Relaxed structures from a DFT study of the midpoint of the slip by 1/6[11-2] on (111) in a random fcc Au0.75Pt0.25 alloy

They can include metastable forms and reference structures, such as a clean host or a free molecule. Learned potentials proposed many of the starting structures, and made any amorphous part.

The alloy (54 Au and 18 Pt atoms), relaxed in r2SCAN with the slip held at 50% of its length:
72
Lattice="8.6436 -4.9904 0 0 9.9808 0 -0.7203 0.4159 14.2117" pbc="T T T"
Au 6.479 -3.694 1.277
Pt 5.011 -1.294 1.346
Au 7.917 -1.246 1.286
Au 0.737 1.216 1.298
Au 3.579 1.196 1.339
Au 6.439 1.229 1.3
Au 7.966 3.729 1.295
Au 5.023 3.758 1.335
Au 0.753 6.221 1.294
Pt 3.649 6.247 1.334
Pt 2.214 8.669 1.304
Au 2.167 3.746 1.358
Pt 5.023 7.043 3.65
Au 7.916 -2.899 3.676
Au 3.601 -0.424 3.692
Au 6.458 -0.437 3.677
Au 7.943 2.04 3.671
Au 2.144 2.102 3.719
Au 5.034 2.106 3.691
Pt 0.711 4.55 3.694
Pt 3.593 4.614 3.67
Au 6.487 4.59 3.658
Au 2.176 7.027 3.651
Au 0.75 9.542 3.679
Au 7.934 -4.567 6.037
Au 6.467 -2.081 6.035
Au 3.607 -2.032 6.025
Pt 5.024 0.44 6.028
Au 7.928 0.385 6.042
Pt 0.714 2.885 6.024
Au 3.588 2.91 6.03
Au 6.489 2.888 6.028
Au 2.139 5.388 6.01
Au 5.039 5.428 6.008
Pt 2.166 0.428 6.056
Au 0.75 7.907 6.06
Pt 6.477 -3.737 8.397
Au 7.933 -1.252 8.395
Pt 2.151 -1.237 8.376
Au 5.049 -1.234 8.393
Au 0.703 1.242 8.375
Au 3.588 1.239 8.369
Au 6.497 1.228 8.387
Au 7.93 3.728 8.388
Au 2.143 3.777 8.37
Au 5.04 3.775 8.378
Pt 0.754 6.264 8.401
Au 3.601 6.284 8.383
Pt 7.903 -2.861 10.711
Au 0.711 -0.395 10.737
Au 3.598 -0.423 10.74
Au 5.052 2.046 10.738
Au 2.122 2.099 10.741
Au 7.94 2.058 10.738
Pt 0.708 4.582 10.696
Au 6.471 4.613 10.71
Au 5.049 -2.876 10.765
Pt 6.519 -0.438 10.752
Au 3.566 4.565 10.753
Au 2.152 7.087 10.757
Pt 6.485 -2.088 13.046
Au 7.923 -4.54 13.059
Au 5.055 0.32 13.11
Au 2.171 0.385 13.124
Au 7.93 0.425 13.064
Au 0.708 2.946 13.076
Au 3.632 2.88 13.121
Au 6.517 2.92 13.082
Au 2.139 5.449 13.127
Au 5.023 5.423 13.105
Pt 0.737 7.938 13.125
Pt 3.576 7.888 13.175

The alloy (54 Au and 18 Pt atoms), relaxed in r2SCAN with the slip held at 50% of its length:
72
Lattice="8.6436 -4.9904 0 0 9.9808 0 0 -0.8317 14.2153" pbc="T T T"
Au 7.192 -4.147 1.231
Pt 2.929 -1.729 1.172
Pt 5.734 -1.736 1.15
Au 8.632 -1.681 1.242
Au 1.481 0.816 1.243
Au 7.185 0.804 1.231
Au 1.45 5.845 1.204
Pt 4.332 5.848 1.229
Au 0.05 8.325 1.2
Au 4.333 0.762 1.263
Au 2.879 3.343 1.291
Au 5.736 3.345 1.275
Au 7.149 -1.666 3.634
Au 4.321 -1.646 3.597
Au 7.214 3.34 3.648
Au 2.903 5.756 3.625
Pt 5.724 5.784 3.629
Au 1.479 8.316 3.638
Au 8.615 -4.128 3.664
Au 2.865 0.857 3.706
Au 5.768 0.86 3.68
Pt 1.44 3.29 3.7
Pt 4.319 3.334 3.703
Au 0.039 5.779 3.661
Au 7.187 -3.322 6.02
Pt 2.888 -0.826 6.041
Pt 5.738 -0.817 6.015
Pt 1.438 1.635 6.022
Au 7.209 1.637 6.02
Au 4.308 1.653 6.037
Au 0 4.124 6.033
Au 2.857 4.146 6.021
Au 5.766 4.184 6.017
Au 1.47 6.668 6.04
Au 4.325 6.713 5.985
Au 0.015 9.157 6.024
Au 5.769 -2.486 8.38
Au 1.422 -0.006 8.364
Au 4.308 -0.013 8.36
Au 7.216 -0.019 8.38
Au 0.008 2.49 8.39
Au 2.862 2.529 8.369
Au 5.764 2.526 8.375
Pt 1.471 5.021 8.391
Au 4.324 5.043 8.371
Pt 7.202 4.999 8.396
Au 0.005 7.471 8.38
Pt 2.871 7.493 8.36
Pt 8.618 -4.102 10.724
Au 4.319 -1.675 10.721
Pt 7.241 -1.686 10.744
Au 5.771 0.803 10.732
Au 2.839 0.852 10.73
Pt 1.421 3.337 10.691
Au 4.295 3.312 10.734
Au 7.192 3.363 10.715
Au 0.013 5.803 10.738
Au 2.872 5.837 10.733
Au 1.425 8.344 10.724
Au 5.783 5.85 10.762
Pt 7.201 -3.317 13.067
Au 2.891 -0.87 13.095
Au 5.778 -0.889 13.064
Au 4.329 1.629 13.12
Au 1.428 1.684 13.067
Au 7.227 1.688 13.089
Au 0.01 4.169 13.064
Au 2.875 4.169 13.076
Au 5.738 4.169 13.104
Au 8.637 4.206 13.056
Pt 4.314 6.625 13.106
Pt 1.468 6.683 13.076

The alloy (54 Au and 18 Pt atoms), relaxed in r2SCAN with the slip held at 50% of its length:
72
Lattice="8.6436 -4.9904 0 0 9.9808 0 0.7203 0.4159 14.2093" pbc="T T T"
Pt 5.73 -1.734 1.177
Au 8.627 -1.655 1.216
Au 1.486 0.821 1.23
Au 4.328 0.78 1.222
Au 7.171 0.804 1.207
Au 5.755 3.335 1.224
Au 8.689 3.323 1.194
Au 1.444 5.814 1.217
Pt 4.331 5.831 1.218
Au 7.216 5.846 1.197
Pt 2.917 8.265 1.171
Au 2.884 3.337 1.257
Pt 4.324 4.22 3.544
Au 2.883 6.631 3.547
Pt 5.73 6.635 3.509
Au 8.643 -3.316 3.594
Au 7.158 -0.881 3.585
Au 4.306 -0.843 3.554
Au 8.635 1.596 3.582
Au 5.772 1.682 3.59
Pt 1.457 4.133 3.615
Au 7.201 4.179 3.558
Au 1.458 9.124 3.565
Au 2.915 1.705 3.651
Au 7.954 -2.053 6.042
Au 5.068 -2.038 5.968
Au 0.724 0.411 6.011
Pt 3.596 0.4 6.035
Pt 6.463 0.432 6.005
Pt 2.15 2.883 6.016
Au 4.984 2.896 5.965
Au 7.899 2.887 5.983
Au 0.738 5.392 6.03
Au 3.585 5.389 5.975
Au 6.486 5.456 5.975
Au 2.197 7.905 6.029
Au 5.026 1.243 8.339
Au 3.586 3.779 8.348
Au 6.476 3.772 8.333
Pt 7.918 -3.739 8.399
Pt 3.595 -1.24 8.355
Au 6.487 -1.237 8.376
Au 2.136 1.237 8.364
Au 7.936 1.23 8.371
Au 0.738 3.741 8.403
Pt 2.202 6.27 8.39
Au 5.046 6.288 8.36
Au 0.721 8.713 8.362
Au 2.141 -0.398 10.715
Au 5.039 -0.424 10.71
Pt 7.964 -0.436 10.741
Au 6.491 2.049 10.712
Pt 0.691 2.132 10.726
Au 3.556 2.097 10.711
Pt 2.151 4.587 10.687
Au 5.017 4.56 10.713
Au 7.905 4.606 10.696
Au 0.737 7.051 10.723
Au 3.6 7.088 10.734
Au 6.5 -2.876 10.759
Au 0.713 0.459 13.042
Au 0.737 5.424 13.049
Pt 5.037 -2.104 13.125
Pt 7.919 -2.062 13.066
Au 3.605 0.371 13.077
Au 6.497 0.352 13.056
Au 2.15 2.932 13.055
Au 5.046 2.877 13.084
Au 7.949 2.934 13.062
Au 3.6 5.42 13.07
Au 6.459 5.423 13.086
Pt 2.187 7.921 13.085

The alloy (54 Au and 18 Pt atoms), relaxed in r2SCAN with the slip held at 50% of its length:
72
Lattice="8.6436 -4.9904 0 0 9.9808 0 -0.7203 0.4159 14.2112" pbc="T T T"
Au 7.217 -4.139 1.19
Pt 5.729 -1.732 1.179
Au 1.476 0.816 1.205
Au 4.325 0.781 1.209
Au 7.172 0.808 1.205
Au -0.024 3.332 1.2
Au 2.885 3.342 1.231
Au 5.76 3.334 1.214
Au 1.444 5.817 1.201
Pt 4.338 5.83 1.221
Au 0.047 8.313 1.191
Pt 2.923 8.265 1.165
Au 4.322 -0.844 3.54
Pt 4.323 4.2 3.521
Au 2.889 6.616 3.532
Pt 5.748 6.627 3.498
Au 1.482 9.121 3.546
Au 7.164 -0.861 3.564
Au -0.01 1.68 3.578
Au 2.875 1.696 3.591
Au 5.755 1.694 3.573
Pt 1.423 4.134 3.567
Au 7.21 4.17 3.554
Au 0.012 6.612 3.581
Au 4.335 -2.454 5.884
Au 0.045 -0.001 5.907
Pt 2.88 0.012 5.934
Pt 5.721 0.029 5.905
Pt 1.443 2.471 5.909
Au 4.311 2.496 5.916
Au 7.206 2.472 5.929
Au 2.868 4.957 5.864
Au 5.752 5.036 5.898
Au 7.182 -2.491 5.959
Au -0.004 4.956 5.964
Au 1.463 7.488 5.97
Pt 2.17 -1.239 8.335
Au 5.048 -1.236 8.329
Au 3.565 1.249 8.328
Au 0.68 1.255 8.339
Au 7.951 3.729 8.333
Au 2.13 3.779 8.309
Au 5.054 3.768 8.329
Au 3.605 6.276 8.324
Au 7.913 -1.244 8.404
Au 6.507 1.223 8.351
Pt 6.481 6.236 8.388
Pt 0.762 6.262 8.388
Au 5.058 -2.878 10.744
Pt 7.891 -2.857 10.726
Au 0.706 -0.396 10.702
Au 3.604 -0.428 10.697
Pt 6.514 -0.432 10.743
Au 5.053 2.048 10.7
Au 2.114 2.1 10.7
Au 7.941 2.064 10.718
Pt 0.707 4.583 10.687
Au 3.573 4.56 10.694
Au 6.469 4.604 10.688
Au 2.162 7.087 10.725
Au 7.915 -4.535 13.031
Au 7.937 0.435 13.043
Au 0.707 2.931 13.046
Pt 6.473 -2.062 13.061
Au 2.167 0.371 13.064
Au 5.054 0.352 13.053
Au 3.607 2.877 13.07
Au 6.51 2.934 13.057
Au 2.162 5.423 13.061
Au 5.017 5.422 13.078
Pt 0.749 7.924 13.08
Pt 3.598 7.875 13.12

The alloy (54 Au and 18 Pt atoms), relaxed in r2SCAN with the slip held at 50% of its length:
72
Lattice="8.6436 -4.9904 0 0 9.9808 0 0 -0.8317 14.2124" pbc="T T T"
Au 7.217 -4.136 1.177
Pt 2.921 -1.719 1.164
Pt 5.73 -1.728 1.165
Au 8.62 -1.655 1.189
Au 1.475 0.81 1.196
Au 4.321 0.777 1.197
Au 7.169 0.81 1.189
Au 2.886 3.34 1.232
Au 5.756 3.337 1.2
Au 1.445 5.816 1.197
Pt 4.344 5.83 1.22
Au 0.048 8.315 1.171
Pt 5.743 -3.349 3.499
Au 1.476 -0.855 3.546
Au 7.162 -0.86 3.546
Au 4.324 -0.848 3.533
Pt 4.32 4.199 3.53
Au 7.214 4.171 3.529
Au 2.895 6.612 3.528
Au 8.638 -3.314 3.561
Au 2.872 1.696 3.587
Au 5.749 1.695 3.554
Pt 1.43 4.132 3.565
Au 0.013 6.615 3.555
Au 7.187 -2.505 5.923
Au 4.332 -2.444 5.893
Au 0.015 0.011 5.91
Pt 2.895 0.024 5.904
Pt 5.739 0.021 5.884
Pt 1.439 2.469 5.904
Au 4.306 2.497 5.905
Au 7.206 2.475 5.892
Au 0.001 4.941 5.909
Au 2.858 4.966 5.881
Au 5.754 5.019 5.868
Au 1.469 7.497 5.921
Pt 2.88 -1.639 8.228
Au 4.328 0.812 8.245
Au 7.226 0.822 8.238
Au 5.741 3.371 8.243
Pt 7.193 -4.18 8.303
Au 5.792 -1.659 8.291
Au 1.431 0.81 8.259
Au 0.019 3.298 8.307
Au 8.64 3.326 8.262
Au 2.845 3.366 8.272
Pt 1.465 5.874 8.252
Au 4.306 5.875 8.268
Pt 8.609 -4.061 10.679
Au 4.304 -1.672 10.682
Pt 7.251 -1.677 10.716
Au 2.839 0.828 10.684
Au 5.788 0.79 10.686
Pt 1.444 3.314 10.712
Au 4.297 3.298 10.69
Au 7.176 3.372 10.668
Au 0.028 5.804 10.666
Au 2.868 5.826 10.721
Au 5.77 5.883 10.727
Au 1.417 8.333 10.663
Au 5.774 -0.895 13.039
Au 1.427 1.672 13.049
Au 7.233 1.688 13.042
Au 0.013 4.186 13.031
Au 8.635 4.202 13.003
Pt 7.196 -3.311 13.052
Au 2.88 -0.883 13.053
Au 4.328 1.628 13.062
Au 2.888 4.174 13.071
Au 5.74 4.182 13.065
Pt 4.316 6.629 13.121
Pt 1.467 6.674 13.07

The alloy (54 Au and 18 Pt atoms), relaxed in r2SCAN with the slip held at 50% of its length:
72
Lattice="8.6436 -4.9904 0 0 9.9808 0 0.7203 0.4159 14.2094" pbc="T T T"
Pt 5.74 -1.722 1.171
Au 8.616 -1.66 1.158
Au 1.471 0.814 1.179
Au 4.322 0.778 1.186
Au 7.171 0.806 1.166
Au 2.885 3.336 1.218
Au 5.758 3.33 1.201
Au 8.689 3.323 1.161
Au 1.442 5.811 1.187
Pt 4.347 5.833 1.229
Au 7.215 5.851 1.173
Pt 2.922 8.268 1.175
Au 8.641 -3.314 3.547
Au 7.166 -0.857 3.525
Au 4.322 -0.843 3.533
Au 8.654 1.628 3.543
Au 5.752 1.692 3.549
Pt 1.431 4.13 3.545
Pt 4.318 4.198 3.523
Au 7.213 4.171 3.525
Au 2.891 6.613 3.522
Pt 5.746 6.633 3.501
Au 1.473 9.127 3.542
Au 2.874 1.69 3.581
Au 7.183 -2.5 5.895
Pt 2.891 0.012 5.913
Pt 5.739 0.022 5.877
Au 8.645 -0.038 5.885
Pt 1.441 2.468 5.884
Au 4.314 2.497 5.897
Au 7.206 2.478 5.894
Au 2.861 4.969 5.864
Au 5.757 5.015 5.867
Au 8.658 5 5.905
Au 1.468 7.494 5.923
Au 4.325 7.534 5.884
Au 8.651 -1.675 8.235
Au 1.428 0.822 8.24
Au 4.31 0.816 8.231
Au 7.207 0.81 8.224
Au 2.867 3.366 8.229
Pt 1.467 5.843 8.233
Pt 2.871 8.325 8.239
Au 5.765 -1.653 8.258
Au 8.651 3.322 8.257
Au 5.765 3.37 8.255
Pt 7.201 5.829 8.27
Au 4.327 5.872 8.251
Pt 8.651 -3.254 10.595
Au 4.338 -0.874 10.642
Pt 7.245 -0.85 10.61
Au 5.757 1.641 10.594
Au 8.616 1.638 10.567
Au 2.853 1.68 10.596
Pt 1.393 4.164 10.551
Au 4.269 4.161 10.625
Au 7.213 4.218 10.611
Au 2.835 6.651 10.605
Au 1.457 9.158 10.625
Au 5.806 6.693 10.665
Pt 7.88 -2.077 12.987
Au 3.58 0.377 13.038
Au 6.479 0.354 13.011
Au 0.69 0.451 12.994
Au 2.134 2.947 13
Au 5.044 2.883 13.042
Au 7.964 2.907 13.014
Au 0.75 5.422 12.981
Pt 5.053 -2.093 13.132
Au 3.639 5.45 13.062
Au 6.468 5.408 13.073
Pt 2.215 7.918 13.064

The alloy (54 Au and 18 Pt atoms), relaxed in r2SCAN with the slip held at 50% of its length:
72
Lattice="8.6439 -4.9906 0 0 9.9811 0 -0.7203 0.4159 14.2175" pbc="T T T"
Au 0.703 6.274 1.242
Au 5.079 -1.22 1.339
Au 7.932 -1.181 1.26
Au 0.748 1.235 1.312
Pt 3.648 1.22 1.307
Au 2.204 3.711 1.317
Au 7.866 3.728 1.341
Au 6.482 6.231 1.318
Au 2.183 8.716 1.255
Pt 6.455 1.261 1.37
Pt 5.017 3.688 1.357
Au 3.619 6.197 1.35
Au 0.744 4.587 3.65
Au 5.026 -2.899 3.705
Au 7.913 -2.87 3.661
Au 3.62 -0.433 3.691
Pt 6.517 -0.376 3.668
Au 5.064 2.047 3.688
Au 2.181 2.064 3.663
Pt 7.93 2.065 3.67
Pt 3.61 4.554 3.677
Au 6.448 4.566 3.69
Au 2.153 7.066 3.695
Au 0.694 9.539 3.668
Au 7.934 -4.578 6.041
Au 6.456 -2.039 6.004
Au 2.169 0.377 6.026
Pt 5.035 0.373 6.038
Au 7.919 0.434 5.99
Au 0.734 2.898 6.047
Au 3.631 2.887 6.018
Au 6.5 2.896 6.047
Au 2.177 5.414 6.032
Au 5.015 5.412 6.037
Pt 0.717 7.891 5.997
Pt 3.578 7.908 6.088
Pt 4.994 -1.26 8.345
Au 7.876 -1.255 8.373
Au 0.737 1.239 8.434
Au 3.624 1.267 8.376
Au 6.451 1.25 8.398
Au 7.925 3.725 8.404
Au 2.188 3.755 8.401
Pt 5.039 3.79 8.379
Au 0.707 6.225 8.36
Au 6.454 6.248 8.366
Pt 3.615 6.258 8.382
Au 2.152 8.714 8.377
Au 5.034 -2.893 10.717
Au 3.6 -0.377 10.74
Au 6.452 -0.384 10.736
Pt 2.148 2.07 10.748
Pt 7.95 2.1 10.75
Au 0.695 4.569 10.724
Au 3.598 4.58 10.73
Au 6.501 4.558 10.74
Au 2.159 7.08 10.718
Pt 0.737 9.543 10.749
Au 7.942 -2.948 10.753
Au 5.034 2.113 10.759
Pt 7.92 0.455 13.027
Pt 0.706 7.882 13.018
Au 6.485 -2.054 13.086
Au 3.597 -2.044 13.133
Au 2.161 0.435 13.08
Au 0.711 2.947 13.1
Au 3.601 2.908 13.133
Au 6.502 2.855 13.143
Au 2.141 5.441 13.109
Au 5.036 5.39 13.135
Au 7.934 5.361 13.113
Pt 5.076 0.435 13.159

The alloy (54 Au and 18 Pt atoms), relaxed in r2SCAN with the slip held at 50% of its length:
72
Lattice="8.6439 -4.9906 0 0 9.9811 0 0 -0.8318 14.2131" pbc="T T T"
Au 7.198 -4.174 1.241
Au 2.884 -1.644 1.224
Au 8.63 -1.62 1.246
Au 1.464 0.846 1.219
Pt 4.375 0.831 1.182
Pt 7.196 0.811 1.206
Pt 5.761 3.259 1.235
Au 8.624 3.309 1.215
Au 1.423 5.848 1.214
Au 5.761 -1.633 1.274
Au 2.933 3.295 1.25
Au 4.333 5.782 1.271
Au 2.918 0.833 3.612
Au 5.79 0.804 3.616
Pt 8.63 0.841 3.622
Pt 4.34 3.317 3.636
Au 7.178 3.314 3.637
Au 8.639 -4.127 3.666
Au 4.35 -1.7 3.709
Pt 7.22 -1.629 3.684
Au 1.448 3.341 3.658
Au 2.863 5.819 3.7
Au 5.752 5.817 3.692
Au 1.415 8.292 3.657
Au 7.172 -3.291 6.012
Au 2.888 -0.864 6.011
Pt 5.757 -0.862 6.038
Au 8.637 -0.803 5.983
Au 1.457 1.648 6.039
Au 4.353 1.641 5.988
Au 7.217 1.651 6.023
Au 2.898 4.163 6.03
Au 5.738 4.157 6.016
Pt 1.437 6.638 6.001
Au 0.01 9.137 6.032
Pt 4.301 6.659 6.097
Pt 5.72 -2.503 8.342
Au 8.599 -2.5 8.37
Au 1.456 -0.013 8.424
Au 4.341 0.027 8.359
Au 7.177 0.007 8.39
Au 2.898 2.507 8.394
Pt 5.756 2.542 8.357
Au 1.428 4.974 8.365
Pt 4.334 5.009 8.371
Au 7.175 4.995 8.35
Au 0.005 7.463 8.398
Au 2.873 7.468 8.37
Au 4.326 -1.626 10.715
Au 7.182 -1.631 10.737
Au 0.016 0.798 10.738
Pt 2.857 0.823 10.738
Au 5.757 0.863 10.728
Au 1.402 3.329 10.746
Au 4.312 3.334 10.707
Au 7.225 3.308 10.715
Au 2.878 5.834 10.717
Au 5.761 5.837 10.698
Pt 1.46 8.294 10.749
Pt 0.031 5.839 10.765
Pt 1.435 6.643 13.029
Au 7.203 -3.302 13.08
Au 2.905 -0.84 13.059
Pt 5.788 -0.831 13.113
Pt 8.611 -0.779 13.078
Au 7.206 1.639 13.095
Au 1.425 1.71 13.095
Au 4.315 1.654 13.066
Au 5.768 4.142 13.094
Au 2.855 4.188 13.094
Au 4.334 6.658 13.097
Au 0.024 9.13 13.078

The alloy (54 Au and 18 Pt atoms), relaxed in r2SCAN with the slip held at 50% of its length:
72
Lattice="8.6439 -4.9906 0 0 9.9811 0 0.7203 0.4159 14.2073" pbc="T T T"
Au 5.769 -1.647 1.25
Au 8.641 -1.628 1.2
Au 1.48 0.835 1.229
Pt 4.358 0.812 1.18
Pt 7.172 0.819 1.204
Au 2.933 3.311 1.228
Pt 5.746 3.283 1.219
Au 8.622 3.308 1.214
Au 7.211 5.807 1.214
Au 1.42 5.85 1.168
Au 2.879 8.326 1.196
Au 4.349 5.793 1.267
Au 5.788 1.638 3.544
Pt 8.604 1.632 3.511
Au 8.648 -3.306 3.571
Au 4.345 -0.847 3.609
Pt 7.25 -0.78 3.562
Au 2.923 1.648 3.57
Au 7.16 4.15 3.566
Au 1.471 4.163 3.559
Pt 4.343 4.161 3.576
Au 2.842 6.646 3.59
Au 5.768 6.695 3.643
Au 1.401 9.101 3.607
Au 0.701 5.44 5.945
Au 7.87 -2.061 5.961
Au 0.743 0.41 6.024
Au 3.612 0.388 6.016
Pt 6.458 0.359 5.985
Au 2.174 2.915 6.005
Au 5.07 2.882 5.974
Au 7.941 2.885 5.984
Au 3.614 5.424 6
Au 6.464 5.392 6.025
Pt 2.191 7.908 6.023
Pt 5.026 -2.069 6.081
Au 7.896 -3.734 8.346
Pt 6.448 -1.253 8.332
Au 0.67 3.737 8.335
Au 3.603 -1.265 8.38
Au 2.176 1.239 8.412
Au 5.069 1.276 8.353
Au 7.893 1.252 8.365
Au 3.617 3.756 8.378
Pt 6.48 3.785 8.354
Au 2.144 6.218 8.358
Pt 5.049 6.255 8.367
Au 0.718 8.709 8.39
Au 6.479 -2.898 10.684
Pt 2.179 -0.437 10.738
Au 5.051 -0.377 10.713
Au 7.903 -0.382 10.719
Au 0.74 2.046 10.724
Pt 3.58 2.071 10.727
Au 6.481 2.108 10.726
Au 2.118 4.575 10.73
Au 5.031 4.577 10.698
Au 7.946 4.556 10.711
Au 3.596 7.081 10.711
Pt 0.747 7.089 10.755
Au 3.624 0.409 13.049
Pt 2.151 7.894 13.014
Au 5.056 -2.078 13.086
Au 7.925 -2.055 13.055
Au 0.748 0.397 13.072
Pt 6.509 0.417 13.117
Au 5.035 2.897 13.062
Au 7.925 2.889 13.096
Au 2.15 2.952 13.079
Au 3.578 5.435 13.073
Au 6.485 5.391 13.081
Pt 0.683 5.464 13.064

The alloy (54 Au and 18 Pt atoms), relaxed in r2SCAN with the slip held at 50% of its length:
72
Lattice="8.6439 -4.9906 0 0 9.9811 0 -0.7203 0.4159 14.2126" pbc="T T T"
Au 2.878 -1.66 1.179
Au 5.773 -1.644 1.225
Au 1.477 0.835 1.208
Pt 4.359 0.815 1.168
Pt 7.18 0.828 1.211
Au 2.929 3.31 1.219
Pt 5.749 3.283 1.216
Au -0.002 3.366 1.191
Au 4.342 5.786 1.243
Au 7.214 5.806 1.195
Au 1.419 5.85 1.171
Au -0.023 8.294 1.205
Pt 7.229 -0.789 3.538
Au 5.785 1.636 3.531
Au 7.171 4.151 3.547
Pt 0.002 6.632 3.524
Au 5.744 -3.306 3.589
Au 4.338 -0.84 3.565
Au -0.012 1.695 3.555
Au 2.905 1.651 3.551
Pt 4.339 4.138 3.554
Au 1.468 4.165 3.554
Au 2.883 6.643 3.58
Au 1.403 9.126 3.57
Au 7.16 -2.455 5.89
Au 2.9 -0.018 5.917
Pt 5.748 -0.03 5.915
Au 1.448 2.471 5.946
Au 4.374 2.486 5.915
Au 7.253 2.469 5.905
Au -0.013 4.996 5.876
Au 2.904 4.987 5.944
Au 5.735 4.996 5.915
Pt 1.45 7.45 5.866
Pt 4.257 -2.453 5.994
Au 0 9.965 5.954
Pt 5.039 -1.26 8.302
Au 7.885 -1.24 8.331
Au 3.61 1.274 8.349
Au 6.454 1.262 8.34
Au 0.721 6.238 8.319
Au 6.451 6.242 8.308
Pt 3.622 6.255 8.337
Au 2.177 8.698 8.308
Au 0.733 1.221 8.401
Au 7.904 3.725 8.396
Au 2.157 3.753 8.381
Pt 5.01 3.789 8.353
Au 5.042 -2.899 10.672
Au 7.942 -2.947 10.709
Au 3.611 -0.387 10.694
Au 6.465 -0.374 10.713
Pt 2.135 2.067 10.729
Au 5.041 2.104 10.718
Au 0.675 4.583 10.726
Au 3.584 4.578 10.698
Au 6.498 4.561 10.712
Au 2.158 7.084 10.689
Pt 0.746 9.539 10.727
Pt 7.952 2.102 10.752
Au 6.487 -2.054 13.043
Au 2.185 0.406 13.039
Pt 0.711 7.892 13.009
Au 3.615 -2.078 13.073
Pt 5.071 0.419 13.11
Pt 7.884 0.477 13.063
Au 3.595 2.896 13.06
Au 6.482 2.889 13.093
Au 0.709 2.953 13.069
Au 2.132 5.437 13.067
Au 5.043 5.391 13.077
Au 7.953 5.385 13.061

The alloy (54 Au and 18 Pt atoms), relaxed in r2SCAN with the slip held at 50% of its length:
72
Lattice="8.6439 -4.9906 0 0 9.9811 0 0 -0.8318 14.2085" pbc="T T T"
Au 7.211 -4.177 1.181
Au 2.883 -1.659 1.169
Au 5.773 -1.651 1.225
Au 8.638 -1.624 1.175
Au 1.477 0.839 1.193
Pt 4.362 0.811 1.17
Pt 7.185 0.828 1.212
Au 2.924 3.314 1.209
Pt 5.748 3.279 1.219
Au 8.621 3.307 1.198
Au 4.337 5.785 1.233
Au 1.419 5.856 1.163
Au 8.63 -3.291 3.535
Au 1.409 -0.852 3.55
Pt 7.232 -0.787 3.534
Au 2.907 1.646 3.537
Au 5.788 1.63 3.534
Pt 8.642 1.653 3.533
Pt 4.336 4.133 3.547
Au 7.171 4.144 3.541
Au 1.465 4.17 3.534
Au 5.749 -3.315 3.575
Au 4.338 -0.842 3.57
Au 2.876 6.652 3.572
Au 7.177 -2.452 5.87
Au 0.006 -0.007 5.904
Au 2.892 -0.042 5.917
Pt 5.755 -0.033 5.911
Au 8.634 0.022 5.864
Au 1.457 2.482 5.908
Au 4.357 2.459 5.894
Au 7.216 2.471 5.922
Au 2.898 5.004 5.9
Au 5.742 4.993 5.893
Pt 1.437 7.474 5.865
Pt 4.293 -2.48 5.953
Au 7.189 -4.146 8.239
Pt 5.716 -1.694 8.203
Au 8.609 -1.66 8.247
Pt 5.758 3.388 8.25
Au 1.409 5.814 8.248
Pt 4.344 5.84 8.238
Au 2.859 -1.708 8.278
Au 1.467 0.846 8.295
Au 4.337 0.838 8.295
Au 7.16 0.81 8.314
Au 2.911 3.367 8.262
Au 0.001 8.299 8.271
Au 2.886 5.874 10.647
Au 4.343 -1.623 10.669
Au 7.186 -1.602 10.672
Au 0.013 0.795 10.685
Pt 2.854 0.821 10.716
Au 1.41 3.345 10.692
Au 4.307 3.298 10.679
Au 7.21 3.293 10.67
Au 5.756 5.794 10.654
Pt 0.035 5.86 10.733
Pt 1.454 8.316 10.711
Au 5.753 0.829 10.756
Au 7.205 -3.3 13.013
Au 2.912 -0.845 13.03
Au 2.848 4.197 13.043
Pt 1.433 6.645 12.995
Au 0.027 9.13 13.045
Pt 5.798 -0.841 13.119
Pt 8.604 -0.773 13.051
Au 7.207 1.644 13.091
Au 1.425 1.71 13.051
Au 4.312 1.651 13.069
Au 5.763 4.138 13.068
Au 4.336 6.654 13.05

The alloy (54 Au and 18 Pt atoms), relaxed in r2SCAN with the slip held at 50% of its length:
72
Lattice="8.6439 -4.9906 0 0 9.9811 0 0.7203 0.4159 14.2043" pbc="T T T"
Au 5.771 -1.645 1.21
Au 8.645 -1.629 1.185
Au 1.475 0.833 1.186
Pt 4.365 0.815 1.173
Pt 7.184 0.829 1.212
Au 2.921 3.314 1.202
Pt 5.752 3.286 1.21
Au 8.619 3.304 1.183
Au 4.336 5.789 1.214
Au 7.212 5.799 1.167
Au 1.418 5.853 1.159
Au 2.882 8.321 1.156
Au 8.631 -3.295 3.537
Pt 7.23 -0.788 3.527
Au 2.903 1.648 3.528
Au 5.787 1.634 3.526
Pt 8.641 1.648 3.521
Pt 4.338 4.14 3.536
Au 7.173 4.148 3.531
Au 1.467 4.168 3.537
Au 1.405 9.123 3.539
Au 4.339 -0.843 3.555
Au 2.876 6.65 3.566
Au 5.751 6.668 3.559
Au 7.179 -2.451 5.866
Au 2.888 -0.038 5.887
Pt 5.753 -0.037 5.893
Au 8.635 0.019 5.856
Au 1.457 2.483 5.919
Au 4.353 2.473 5.876
Au 7.216 2.479 5.9
Au 2.9 4.996 5.904
Au 5.743 4.997 5.888
Au 8.653 4.983 5.904
Pt 1.432 7.468 5.855
Pt 4.3 7.491 5.937
Pt 5.72 -1.674 8.189
Au 4.346 0.859 8.232
Pt 5.757 3.373 8.232
Au 1.425 5.806 8.231
Pt 4.338 5.841 8.232
Au 7.18 5.829 8.222
Au 2.868 8.288 8.215
Au 8.6 -1.664 8.252
Au 1.456 0.824 8.288
Au 7.171 0.836 8.259
Au 2.902 3.347 8.279
Au 8.645 3.301 8.263
Au 8.665 -3.353 10.62
Au 4.286 -0.812 10.559
Au 7.158 -0.794 10.618
Pt 2.864 1.656 10.61
Au 5.767 1.685 10.639
Pt 8.676 1.672 10.649
Au 7.239 4.134 10.595
Au 1.409 4.178 10.641
Au 4.337 4.164 10.596
Au 2.871 6.664 10.583
Au 5.765 6.676 10.562
Pt 1.456 9.132 10.607
Au 5.054 -2.065 13.018
Au 7.926 -2.062 13.026
Au 0.773 0.387 13.016
Au 3.653 0.42 13.004
Au 2.154 2.938 13.027
Au 3.552 5.438 13.026
Au 6.473 5.394 13.028
Pt 2.137 7.884 12.977
Pt 6.521 0.432 13.092
Pt 9.3 0.45 13.053
Au 5.044 2.913 13.059
Au 7.923 2.89 13.053
